Relaxed structures from a DFT study of interstitial B at the I2 stacking fault on (0001) in Os (P63/mmc)

They can include metastable forms and reference structures, such as a clean host or a free molecule. Learned potentials proposed many of the starting structures, and made any amorphous part.

A guest at one site (BOs144), relaxed in r2SCAN:
145
Lattice="8.2144 -4.7426 0 0 9.4852 0 -1.3691 -0.7904 25.9871" pbc="T T T"
Os 6.845 -3.954 2.112
Os 2.737 -1.581 2.108
Os 5.476 -1.581 2.11
Os 1.367 0.789 2.113
Os 4.107 0.789 2.108
Os 6.843 0.789 2.11
Os 0 3.16 2.108
Os 2.737 3.161 2.108
Os 5.477 3.161 2.109
Os 1.369 5.532 2.11
Os 4.106 5.531 2.11
Os -0.001 7.904 2.112
Os 4.108 -2.373 4.263
Os 6.843 -2.372 4.268
Os 0 0 4.264
Os 2.739 0.001 4.268
Os 5.475 -0.001 4.266
Os 1.371 2.37 4.268
Os 4.106 2.37 4.263
Os 6.845 2.369 4.268
Os -0.001 4.743 4.263
Os 2.737 4.742 4.266
Os 5.475 4.743 4.268
Os 1.368 7.111 4.268
Os 6.845 -3.952 6.429
Os 2.74 -1.582 6.416
Os 5.475 -1.58 6.435
Os 1.371 0.791 6.43
Os 4.109 0.791 6.434
Os 6.846 0.789 6.435
Os 0 3.163 6.416
Os 2.739 3.162 6.434
Os 5.475 3.16 6.416
Os 1.369 5.531 6.435
Os 4.107 5.533 6.435
Os 0 7.903 6.429
Os 4.105 -2.37 8.563
Os 6.85 -2.362 8.57
Os 0.001 0 8.556
Os 2.746 -0.008 8.569
Os 5.478 0.001 8.577
Os 1.367 2.382 8.569
Os 4.111 2.373 8.562
Os 6.836 2.369 8.568
Os 0 4.739 8.563
Os 2.74 4.743 8.577
Os 5.47 4.734 8.568
Os 1.38 7.112 8.57
Os 6.738 -3.896 10.682
Os 2.757 -1.597 10.731
Os 5.469 -1.598 10.746
Os 1.469 0.848 10.681
Os 4.093 0.796 10.745
Os 6.855 0.792 10.747
Os 2.737 3.146 10.745
Os 5.45 3.146 10.73
Os -0.004 3.185 10.731
Os 1.351 5.535 10.746
Os 4.114 5.54 10.747
Os -0.005 7.783 10.682
B 0 0 11.873
Os 5.458 -3.147 13.016
Os 4.101 -0.798 12.999
Os 6.864 -0.793 13
Os 2.765 1.596 13.016
Os 5.478 1.596 13.001
Os 1.359 3.95 12.999
Os 4.122 3.946 13.001
Os 0.004 6.299 13.016
Os 2.746 6.34 13
Os 1.476 -0.847 13.064
Os 0.005 1.701 13.064
Os 6.746 3.894 13.065
Os 4.11 -2.373 15.183
Os 6.835 -2.37 15.177
Os -0.001 -0.001 15.19
Os 2.745 0.008 15.178
Os 5.475 -0.001 15.17
Os 1.379 2.373 15.178
Os 4.104 2.369 15.184
Os 6.848 2.36 15.178
Os 0 4.745 15.183
Os 2.737 4.741 15.17
Os 5.468 4.75 15.178
Os 1.365 7.104 15.177
Os 5.475 -3.161 17.33
Os 1.37 -0.791 17.317
Os 4.108 -0.791 17.312
Os 6.845 -0.789 17.312
Os 0 1.581 17.317
Os 2.74 1.582 17.33
Os 5.475 1.58 17.312
Os 1.369 3.953 17.312
Os 4.106 3.951 17.312
Os 6.844 3.951 17.316
Os 0 6.321 17.33
Os 2.74 6.322 17.312
Os 4.107 -2.371 19.484
Os 6.847 -2.369 19.478
Os 0 0 19.483
Os 2.74 -0.001 19.479
Os 5.477 0 19.48
Os 1.369 2.373 19.479
Os 4.109 2.372 19.483
Os 6.844 2.372 19.479
Os 0.001 4.741 19.484
Os 2.739 4.743 19.48
Os 5.476 4.741 19.479
Os 1.372 7.114 19.478
Os 5.478 -3.162 21.638
Os 1.37 -0.789 21.634
Os 4.109 -0.789 21.636
Os 6.846 -0.79 21.637
Os 0.002 1.58 21.634
Os 2.738 1.58 21.637
Os 5.478 1.581 21.638
Os 1.371 3.953 21.636
Os 4.108 3.953 21.638
Os 6.848 3.953 21.634
Os 0.001 6.324 21.638
Os 2.739 6.323 21.637
Os 4.107 -2.371 23.79
Os 6.846 -2.372 23.787
Os 0.001 0 23.794
Os 2.738 0 23.788
Os 5.477 0 23.791
Os 1.369 2.37 23.788
Os 4.108 2.371 23.788
Os 6.845 2.371 23.787
Os 0 4.742 23.79
Os 2.738 4.742 23.791
Os 5.477 4.742 23.787
Os 1.369 7.114 23.787
Os 5.476 -3.163 25.947
Os 1.369 -0.79 25.947
Os 4.107 -0.791 25.943
Os 6.846 -0.79 25.944
Os 0 1.58 25.947
Os 2.738 1.58 25.946
Os 5.477 1.581 25.945
Os 1.369 3.952 25.943
Os 4.108 3.952 25.945
Os 6.845 3.952 25.939
Os 0 6.323 25.947
Os 2.739 6.323 25.944

A guest at one site (BOs144), relaxed in r2SCAN:
145
Lattice="8.2144 -4.7426 0 0 9.4852 0 -1.3691 -0.7904 25.9871" pbc="T T T"
Os 6.846 -3.954 2.105
Os 2.737 -1.58 2.104
Os 5.475 -1.58 2.106
Os 1.367 0.789 2.11
Os 4.106 0.789 2.108
Os 6.842 0.789 2.107
Os 0 3.16 2.104
Os 2.737 3.161 2.108
Os 5.475 3.161 2.104
Os 1.369 5.531 2.106
Os 4.104 5.531 2.107
Os -0.001 7.906 2.105
Os 4.107 -2.373 4.262
Os 6.842 -2.372 4.262
Os -0.002 -0.001 4.265
Os 2.738 -0.002 4.266
Os 5.477 -0.001 4.265
Os 1.367 2.372 4.266
Os 4.108 2.371 4.267
Os 6.846 2.371 4.261
Os -0.002 4.743 4.262
Os 2.738 4.743 4.265
Os 5.477 4.743 4.261
Os 1.367 7.111 4.262
Os 6.842 -3.953 6.427
Os 2.738 -1.595 6.402
Os 5.479 -1.584 6.428
Os 1.363 0.787 6.421
Os 4.113 0.787 6.421
Os 6.85 0.79 6.428
Os -0.012 3.168 6.402
Os 2.738 3.168 6.421
Os 5.488 3.168 6.403
Os 1.368 5.537 6.428
Os 4.109 5.537 6.428
Os -0.002 7.901 6.427
Os 2.739 -0.081 8.533
Os 1.3 2.412 8.533
Os 4.178 2.412 8.534
Os 4.101 -2.365 8.578
Os 6.854 -2.367 8.578
Os -0.013 -0.007 8.566
Os 5.49 -0.007 8.566
Os 6.839 2.377 8.577
Os 0.002 4.734 8.578
Os 5.478 4.734 8.577
Os 2.739 4.758 8.566
Os 1.377 7.119 8.578
B 2.737 1.58 9.798
Os 6.836 -3.963 10.733
Os 5.48 -1.583 10.735
Os 6.847 0.781 10.732
Os 1.369 5.537 10.735
Os 4.099 5.539 10.732
Os -0.014 7.902 10.733
Os 2.735 -1.611 10.771
Os -0.028 3.174 10.771
Os 5.501 3.176 10.772
Os 1.234 0.713 10.85
Os 4.237 0.713 10.853
Os 2.736 3.312 10.853
Os 5.483 -3.159 13.018
Os 1.397 -0.799 13.012
Os 4.083 -0.801 13.009
Os 6.875 -0.803 13.02
Os 0.007 1.61 13.012
Os 2.744 1.584 13.042
Os 5.476 1.61 13.009
Os 1.347 3.936 13.009
Os 4.132 3.937 13.009
Os 6.82 3.937 13.019
Os 0.006 6.327 13.018
Os 2.742 6.355 13.02
Os 4.109 -2.382 15.18
Os 6.836 -2.369 15.179
Os -0.002 -0.001 15.176
Os 2.737 -0.005 15.179
Os 5.475 -0.001 15.176
Os 1.365 2.372 15.179
Os 4.11 2.373 15.178
Os 6.853 2.372 15.18
Os -0.008 4.749 15.18
Os 2.737 4.742 15.176
Os 5.481 4.748 15.18
Os 1.366 7.104 15.179
Os 5.476 -3.162 17.323
Os 1.369 -0.792 17.311
Os 4.107 -0.792 17.309
Os 6.844 -0.791 17.316
Os -0.001 1.581 17.311
Os 2.738 1.58 17.321
Os 5.477 1.581 17.31
Os 1.368 3.953 17.309
Os 4.107 3.952 17.31
Os 6.845 3.952 17.313
Os 0 6.323 17.323
Os 2.738 6.323 17.316
Os 4.107 -2.371 19.477
Os 6.846 -2.371 19.476
Os 0 0 19.479
Os 2.739 0 19.476
Os 5.477 0 19.48
Os 1.37 2.371 19.476
Os 4.107 2.371 19.475
Os 6.845 2.372 19.476
Os 0 4.742 19.477
Os 2.739 4.743 19.48
Os 5.477 4.741 19.476
Os 1.37 7.114 19.476
Os 5.478 -3.161 21.636
Os 1.37 -0.79 21.633
Os 4.107 -0.79 21.632
Os 6.846 -0.791 21.635
Os 0.001 1.581 21.633
Os 2.739 1.581 21.638
Os 5.476 1.581 21.633
Os 1.37 3.952 21.632
Os 4.108 3.952 21.633
Os 6.846 3.953 21.634
Os 0.001 6.324 21.636
Os 2.738 6.324 21.635
Os 4.107 -2.372 23.786
Os 6.845 -2.372 23.784
Os -0.001 -0.001 23.789
Os 2.738 -0.001 23.786
Os 5.477 -0.001 23.787
Os 1.369 2.371 23.786
Os 4.108 2.371 23.783
Os 6.845 2.371 23.785
Os 0 4.743 23.786
Os 2.738 4.743 23.787
Os 5.476 4.742 23.785
Os 1.369 7.114 23.784
Os 5.476 -3.162 25.942
Os 1.369 -0.79 25.938
Os 4.106 -0.79 25.937
Os 6.845 -0.791 25.942
Os 0 1.581 25.938
Os 2.738 1.581 25.94
Os 5.476 1.581 25.94
Os 1.369 3.951 25.937
Os 4.107 3.951 25.94
Os 6.845 3.952 25.938
Os 0 6.323 25.942
Os 2.737 6.324 25.942

A guest at one site (BOs144), relaxed in r2SCAN:
145
Lattice="8.2144 -4.7426 0 0 9.4852 0 -1.3691 -0.7904 25.9871" pbc="T T T"
Os 6.842 -3.952 2.104
Os 2.737 -1.582 2.11
Os 5.476 -1.584 2.104
Os 1.368 0.79 2.113
Os 4.107 0.789 2.112
Os 6.847 0.791 2.104
Os -0.001 3.161 2.11
Os 2.737 3.162 2.112
Os 5.476 3.161 2.11
Os 1.366 5.534 2.104
Os 4.109 5.534 2.104
Os -0.002 7.901 2.104
Os -0.018 -0.01 4.242
Os 5.492 -0.01 4.242
Os 2.737 4.761 4.242
Os 4.109 -2.375 4.264
Os 6.842 -2.372 4.264
Os 2.738 -0.007 4.263
Os 1.363 2.374 4.263
Os 4.112 2.374 4.263
Os 6.848 2.371 4.264
Os -0.002 4.745 4.264
Os 5.477 4.745 4.264
Os 1.367 7.111 4.264
Os 6.845 -3.96 6.444
Os 2.738 -1.607 6.428
Os 5.484 -1.577 6.444
Os 1.266 0.731 6.391
Os 4.21 0.732 6.393
Os 6.847 0.782 6.443
Os -0.023 3.175 6.428
Os 5.5 3.175 6.427
Os 2.739 3.28 6.393
Os 1.376 5.537 6.444
Os 4.101 5.538 6.443
Os -0.007 7.908 6.444
B 2.738 1.581 7.502
Os 4.103 -2.374 8.592
Os 6.847 -2.364 8.593
Os 2.739 -0.101 8.643
Os -0.022 -0.013 8.609
Os 5.501 -0.012 8.609
Os 1.282 2.422 8.643
Os 4.198 2.423 8.641
Os 6.847 2.378 8.592
Os -0.004 4.74 8.592
Os 5.483 4.74 8.592
Os 2.74 4.77 8.609
Os 1.376 7.111 8.593
Os 6.837 -3.958 10.765
Os 2.735 -1.6 10.793
Os 5.475 -1.585 10.766
Os 1.355 0.782 10.768
Os 4.113 0.781 10.768
Os 6.845 0.787 10.766
Os -0.018 3.168 10.793
Os 2.733 3.171 10.768
Os 5.49 3.169 10.792
Os 1.364 5.534 10.766
Os 4.104 5.534 10.766
Os -0.009 7.9 10.765
Os 5.482 -3.159 13.017
Os 1.373 -0.789 13.019
Os 4.111 -0.786 13.019
Os 6.846 -0.789 13.02
Os 0.004 1.583 13.019
Os 2.744 1.584 13.01
Os 5.478 1.584 13.02
Os 1.375 3.953 13.019
Os 4.111 3.952 13.02
Os 6.852 3.956 13.02
Os 0.005 6.327 13.017
Os 2.74 6.323 13.02
Os 4.107 -2.372 15.178
Os 6.844 -2.373 15.178
Os -0.001 -0.001 15.18
Os 2.737 -0.001 15.176
Os 5.476 -0.001 15.18
Os 1.368 2.371 15.176
Os 4.106 2.37 15.176
Os 6.845 2.37 15.178
Os -0.001 4.743 15.178
Os 2.737 4.742 15.18
Os 5.475 4.743 15.178
Os 1.368 7.113 15.178
Os 5.476 -3.162 17.314
Os 1.37 -0.79 17.313
Os 4.106 -0.79 17.313
Os 6.846 -0.791 17.313
Os 0.001 1.581 17.313
Os 2.738 1.58 17.312
Os 5.476 1.581 17.313
Os 1.369 3.951 17.313
Os 4.107 3.951 17.313
Os 6.845 3.952 17.313
Os 0 6.323 17.314
Os 2.738 6.324 17.313
Os 4.108 -2.371 19.478
Os 6.847 -2.372 19.477
Os 0 0 19.476
Os 2.739 0 19.477
Os 5.477 0 19.477
Os 1.37 2.372 19.477
Os 4.108 2.372 19.476
Os 6.845 2.371 19.478
Os 0.001 4.743 19.478
Os 2.739 4.743 19.477
Os 5.476 4.742 19.478
Os 1.37 7.115 19.477
Os 5.478 -3.161 21.634
Os 1.37 -0.789 21.635
Os 4.108 -0.79 21.634
Os 6.847 -0.791 21.634
Os 0.002 1.581 21.635
Os 2.74 1.581 21.634
Os 5.476 1.581 21.634
Os 1.37 3.952 21.634
Os 4.108 3.952 21.634
Os 6.847 3.953 21.634
Os 0.002 6.324 21.634
Os 2.739 6.325 21.634
Os 4.108 -2.371 23.785
Os 6.846 -2.372 23.783
Os 0 0 23.784
Os 2.738 0 23.784
Os 5.477 -0.001 23.785
Os 1.369 2.371 23.784
Os 4.107 2.371 23.783
Os 6.845 2.371 23.785
Os 0 4.743 23.785
Os 2.738 4.743 23.785
Os 5.476 4.742 23.785
Os 1.369 7.115 23.783
Os 5.478 -3.161 25.94
Os 1.369 -0.79 25.941
Os 4.107 -0.79 25.94
Os 6.846 -0.793 25.94
Os 0 1.581 25.941
Os 2.738 1.581 25.94
Os 5.474 1.581 25.94
Os 4.106 3.949 25.94
Os 1.37 3.951 25.94
Os 6.846 3.953 25.94
Os 0.002 6.325 25.94
Os 2.736 6.325 25.94

A guest at one site (BOs144), relaxed in r2SCAN:
145
Lattice="8.2144 -4.7426 0 0 9.4852 0 -1.3691 -0.7904 25.9871" pbc="T T T"
B 2.738 1.581 1.033
Os 6.846 -3.961 2.12
Os 2.737 -1.606 2.137
Os 5.481 -1.575 2.12
Os 6.843 0.782 2.12
Os -0.023 3.174 2.137
Os 5.497 3.174 2.137
Os 1.376 5.535 2.12
Os 4.099 5.536 2.12
Os -0.008 7.909 2.12
Os 1.275 0.736 2.172
Os 4.199 0.737 2.173
Os 2.738 3.268 2.173
Os 4.109 -2.374 4.292
Os 6.841 -2.372 4.292
Os -0.018 -0.01 4.318
Os 2.738 -0.008 4.296
Os 5.493 -0.01 4.318
Os 1.361 2.376 4.296
Os 4.114 2.376 4.296
Os 6.848 2.371 4.292
Os -0.002 4.746 4.292
Os 5.477 4.746 4.292
Os 2.738 4.762 4.318
Os 1.366 7.112 4.292
Os 6.843 -3.951 6.462
Os 2.738 -1.582 6.458
Os 5.477 -1.583 6.462
Os 1.369 0.791 6.455
Os 4.108 0.79 6.455
Os 6.849 0.792 6.461
Os -0.001 3.163 6.458
Os 2.738 3.163 6.455
Os 5.477 3.163 6.458
Os 1.367 5.536 6.462
Os 4.11 5.536 6.461
Os 0 7.902 6.462
Os 4.107 -2.371 8.597
Os 6.847 -2.37 8.598
Os 0.001 0.001 8.597
Os 2.739 0.001 8.594
Os 5.477 0.001 8.597
Os 1.37 2.372 8.594
Os 4.108 2.372 8.594
Os 6.845 2.372 8.597
Os 0 4.743 8.597
Os 2.739 4.743 8.597
Os 5.477 4.742 8.597
Os 1.371 7.115 8.598
Os 6.842 -3.957 10.755
Os 2.735 -1.58 10.755
Os 5.471 -1.581 10.754
Os 1.365 0.788 10.752
Os 4.103 0.787 10.753
Os 6.84 0.788 10.754
Os -0.001 3.16 10.755
Os 2.733 3.161 10.753
Os 5.473 3.16 10.755
Os 1.367 5.529 10.754
Os 4.102 5.531 10.754
Os -0.006 7.905 10.755
Os 5.482 -3.158 13.004
Os 1.373 -0.791 13.002
Os 4.109 -0.788 13.002
Os 6.849 -0.792 13.004
Os 0.001 1.586 13.002
Os 2.744 1.585 13.003
Os 5.477 1.586 13.003
Os 1.372 3.952 13.002
Os 4.112 3.951 13.003
Os 6.848 3.954 13.003
Os 0.006 6.327 13.004
Os 2.739 6.328 13.004
Os 4.106 -2.372 15.161
Os 6.844 -2.372 15.161
Os -0.001 0 15.161
Os 2.736 0 15.161
Os 5.476 -0.001 15.161
Os 1.368 2.37 15.161
Os 4.106 2.371 15.161
Os 6.844 2.371 15.161
Os -0.002 4.742 15.161
Os 2.737 4.743 15.161
Os 5.475 4.742 15.161
Os 1.368 7.114 15.161
Os 5.476 -3.162 17.297
Os 1.368 -0.79 17.296
Os 4.106 -0.79 17.294
Os 6.845 -0.791 17.297
Os 0 1.581 17.296
Os 2.737 1.581 17.296
Os 5.475 1.581 17.296
Os 1.369 3.951 17.294
Os 4.106 3.952 17.296
Os 6.845 3.953 17.294
Os -0.001 6.323 17.297
Os 2.737 6.324 17.297
Os 4.107 -2.369 19.46
Os 6.846 -2.371 19.46
Os 0 0 19.462
Os 2.738 0 19.462
Os 5.475 0 19.46
Os 1.369 2.372 19.462
Os 4.107 2.372 19.46
Os 6.846 2.374 19.46
Os 0.002 4.742 19.46
Os 2.737 4.742 19.46
Os 5.479 4.742 19.46
Os 1.369 7.115 19.46
Os 5.474 -3.162 21.615
Os 1.37 -0.79 21.623
Os 4.109 -0.79 21.621
Os 6.845 -0.787 21.615
Os 0 1.582 21.623
Os 2.739 1.582 21.624
Os 5.479 1.58 21.615
Os 1.37 3.954 21.621
Os 4.108 3.956 21.615
Os 6.845 3.952 21.621
Os -0.002 6.322 21.615
Os 2.741 6.322 21.615
Os 6.829 -2.362 23.747
Os 4.124 2.381 23.747
Os 1.369 7.095 23.747
Os 4.108 -2.375 23.772
Os -0.007 -0.004 23.769
Os 2.744 -0.004 23.769
Os 5.479 0.001 23.772
Os 1.368 2.379 23.769
Os 6.843 2.368 23.772
Os -0.003 4.746 23.772
Os 2.74 4.746 23.772
Os 5.472 4.743 23.772
Os 5.477 -3.154 25.944
Os 1.368 -0.902 25.892
Os 4.129 -0.803 25.928
Os 6.84 -0.796 25.944
Os -0.097 1.636 25.892
Os 2.835 1.637 25.892
Os 5.474 1.589 25.944
Os 4.113 3.947 25.944
Os 6.822 3.939 25.928
Os 1.369 3.978 25.928
Os 0.007 6.321 25.944
Os 2.73 6.322 25.944
